Relaxed structures: R-3m GeSb2Te4(0001) on P-3m1 CaMg2Bi2(0001)

4 cells of GeSb2Te4(0001) on 3 of CaMg2Bi2(0001), with [11-20] along [1-100]; the film is strained by −3.8% and −3.8% in the plane and +3.9% along its normal. The learned potential PET-MAD placed the film on the substrate, for up to three pairs of terminations. DFT then relaxed up to 6 Å on each side of the interface, with the rest of the substrate held and the rest of the film rigid, and the same atoms of each slab alone.

The interface (18 Bi, 9 Ca, 8 Ge, 18 Mg, 16 Sb and 32 Te atoms), relaxed in r2SCAN+rVV10:
101
Lattice="0 8.1997 0 -7.1012 -4.0998 0 0 0 64" pbc="T T F"
Mg -4.735 -2.73 7.598
Mg -2.368 1.37 7.598
Mg -0.001 5.47 7.598
Bi -7.1 -1.364 8.217
Bi -2.366 -1.364 8.217
Bi -4.733 2.736 8.217
Ca -4.729 0.002 10.186
Ca -7.096 4.101 10.186
Ca -2.362 4.101 10.186
Bi -4.734 -2.733 12.045
Bi -2.367 1.367 12.045
Bi 0 5.466 12.045
Mg -2.367 -1.367 13.039
Mg -4.734 2.733 13.039
Mg 0 2.733 13.039
Mg -4.734 -2.733 15.008
Mg -2.367 1.367 15.008
Mg 0 5.466 15.008
Bi -2.367 -1.367 16.001
Bi -4.734 2.733 16.001
Bi 0 2.733 16.001
Ca -4.734 0 17.848
Ca 0 0 17.848
Ca -2.367 4.1 17.848
Bi -4.734 -2.733 19.696
Bi -2.367 1.367 19.696
Bi 0 5.466 19.696
Mg -2.367 -1.367 20.689
Mg -4.734 2.733 20.689
Mg 0 2.733 20.689
Mg -4.734 -2.733 22.658
Mg -2.367 1.367 22.658
Mg 0 5.466 22.658
Bi -7.099 -1.363 23.651
Bi -4.728 2.729 23.651
Bi -2.369 6.83 23.651
Ca -7.1 -4.099 25.47
Ca -4.733 -0.002 25.519
Ca -2.368 4.098 25.504
Bi -2.342 1.358 27.385
Bi -4.751 5.449 27.38
Bi -0.009 5.487 27.37
Mg -7.091 -1.366 28.239
Mg -2.368 -1.366 28.237
Mg -4.737 2.722 28.233
Te -3.582 2.07 30.924
Te -0.014 4.074 30.918
Te -3.522 6.149 30.925
Te -7.088 4.089 30.96
Sb -4.747 -0.037 32.707
Sb -1.119 2.046 32.746
Sb -4.77 3.982 32.784
Sb -1.264 6.179 32.775
Te -5.947 -2.042 34.802
Te -2.38 -0.034 34.798
Te -5.899 2.042 34.81
Te -2.367 4.085 34.841
Ge -3.564 2.02 36.552
Ge -0.013 4.07 36.552
Ge -3.564 6.12 36.552
Ge -0.013 8.17 36.552
Te -4.749 -0.026 38.301
Te -1.198 2.024 38.301
Te -4.749 4.074 38.301
Te -1.198 6.124 38.301
Sb -5.931 -2.079 40.385
Sb -2.38 -0.029 40.385
Sb -5.931 2.021 40.385
Sb -2.38 4.071 40.385
Te -3.564 2.024 42.153
Te -0.014 4.074 42.153
Te -3.564 6.123 42.153
Te -0.014 8.173 42.153
Te -4.747 -0.027 45.236
Te -1.197 2.023 45.236
Te -4.747 4.073 45.236
Te -1.197 6.123 45.236
Sb -5.93 -2.077 47.007
Sb -2.38 -0.027 47.007
Sb -5.93 2.023 47.007
Sb -2.38 4.073 47.007
Te -3.565 2.023 49.092
Te -0.014 4.073 49.092
Te -3.565 6.123 49.092
Te -0.014 8.173 49.092
Ge -4.748 -0.029 50.842
Ge -1.197 2.02 50.842
Ge -4.748 4.07 50.842
Ge -1.197 6.12 50.842
Te -5.932 -2.074 52.557
Te -2.381 -0.024 52.557
Te -5.932 2.026 52.557
Te -2.381 4.076 52.557
Sb -3.558 2.022 54.645
Sb -0.008 4.072 54.645
Sb -3.558 6.122 54.645
Sb -0.008 8.172 54.645
Te -4.745 -0.026 56.413
Te -1.194 2.024 56.413
Te -4.745 4.074 56.413
Te -1.194 6.124 56.413

The strained slab of R-3m GeSb2Te4(0001) alone (8 Ge, 16 Sb and 32 Te atoms), relaxed in r2SCAN+rVV10:
56
Lattice="0 8.1997 0 -7.1012 -4.0998 0 0 0 40.32" pbc="T T F"
Te -3.554 -2.042 7.453
Te -0.003 0.008 7.452
Te -3.554 2.058 7.453
Te -0.003 4.108 7.452
Sb -4.754 -0.023 9.219
Sb -1.204 2.026 9.218
Sb -4.755 4.076 9.218
Sb -1.203 6.127 9.218
Te -5.923 -2.046 11.29
Te -2.372 0.004 11.29
Te -5.923 2.054 11.29
Te -2.372 4.104 11.29
Ge -3.567 2.031 13.02
Ge -0.017 4.08 13.02
Ge -3.567 6.13 13.02
Ge -0.017 8.18 13.02
Te -4.752 -0.016 14.769
Te -1.202 2.034 14.769
Te -4.752 4.084 14.769
Te -1.202 6.134 14.769
Sb -5.934 -2.069 16.853
Sb -2.384 -0.019 16.853
Sb -5.934 2.031 16.853
Sb -2.384 4.081 16.853
Te -3.568 2.034 18.621
Te -0.017 4.084 18.621
Te -3.568 6.134 18.621
Te -0.017 8.184 18.621
Te -4.751 -0.017 21.704
Te -1.2 2.033 21.704
Te -4.751 4.083 21.704
Te -1.2 6.133 21.704
Sb -5.934 -2.067 23.475
Sb -2.383 -0.017 23.475
Sb -5.934 2.033 23.475
Sb -2.383 4.083 23.475
Te -3.568 2.033 25.56
Te -0.018 4.083 25.56
Te -3.568 6.133 25.56
Te -0.018 8.183 25.56
Ge -4.751 -0.019 27.311
Ge -1.2 2.03 27.311
Ge -4.751 4.08 27.311
Ge -1.2 6.13 27.311
Te -5.935 -2.064 29.025
Te -2.384 -0.014 29.025
Te -5.935 2.036 29.025
Te -2.384 4.086 29.025
Sb -3.562 2.032 31.113
Sb -0.011 4.082 31.113
Sb -3.562 6.132 31.113
Sb -0.011 8.182 31.113
Te -4.748 -0.016 32.881
Te -1.198 2.034 32.881
Te -4.748 4.084 32.881
Te -1.198 6.134 32.881
